Relaxed structures: Fm-3m Pt(110) on Fm-3m Co2MnAl(110)

2 cells of Pt(110) on 1 of Co2MnAl(110), with [001] along [1-10]; the film is strained by +1.4% and +1.4% in the plane and −1.4% along its normal. The learned potential PET-MAD placed the film on the substrate, for up to three pairs of terminations. DFT then relaxed up to 6 Å on each side of the interface, with the rest of the substrate held and the rest of the film rigid, and the same atoms of each slab alone.

The interface (Al6Co12Mn6Pt18), relaxed in r2SCAN+rVV10:
42
Lattice="3.992 0 0 0 5.6456 0 0 0 35.84" pbc="T T F"
Al 1.996 0 6.55
Co 0 1.411 6.55
Mn 1.996 2.823 6.55
Co 0 4.234 6.55
Mn 0 0 8.546
Co 1.996 1.411 8.546
Al 0 2.823 8.546
Co 1.996 4.234 8.546
Al 1.996 0 10.542
Co 0 1.411 10.542
Mn 1.996 2.823 10.542
Co 0 4.234 10.542
Mn 3.992 0.002 12.53
Al 0 2.824 12.517
Co 1.996 1.407 12.559
Co 1.996 4.238 12.554
Co 3.991 1.417 14.515
Co 3.991 4.23 14.504
Mn 1.995 2.828 14.586
Al 1.995 5.639 14.565
Al 3.991 2.833 16.447
Mn 3.991 5.645 16.417
Co 1.994 4.242 16.694
Co 1.994 1.412 16.829
Pt 3.99 1.418 18.521
Pt 3.989 4.228 18.51
Pt 1.993 0.003 19.781
Pt 1.993 2.833 19.808
Pt 3.989 1.414 21.213
Pt 3.989 4.241 21.212
Pt 1.993 0.002 22.548
Pt 1.993 2.825 22.555
Pt 3.988 1.41 23.937
Pt 3.988 4.232 23.937
Pt 1.992 2.821 25.275
Pt 1.992 5.643 25.275
Pt 3.99 1.409 26.623
Pt 3.99 4.232 26.623
Pt 2 2.82 28.13
Pt 2 5.643 28.13
Pt 0.005 1.407 29.251
Pt 0.005 4.229 29.251

The strained slab of Fm-3m Pt(110) alone (Pt18), relaxed in r2SCAN+rVV10:
18
Lattice="3.992 0 0 0 5.6456 0 0 0 24" pbc="T T F"
Pt 3.991 1.442 6.697
Pt 3.992 4.266 6.698
Pt 1.993 0.022 7.816
Pt 1.993 2.845 7.816
Pt 3.982 1.411 9.325
Pt 3.982 4.234 9.325
Pt 1.983 2.816 10.635
Pt 1.983 5.639 10.635
Pt 3.978 1.404 12.015
Pt 3.978 4.227 12.015
Pt 1.982 2.815 13.353
Pt 1.982 5.638 13.353
Pt 3.98 1.404 14.702
Pt 3.98 4.226 14.702
Pt 1.99 2.814 16.208
Pt 1.99 5.637 16.208
Pt 3.987 1.401 17.33
Pt 3.987 4.224 17.33
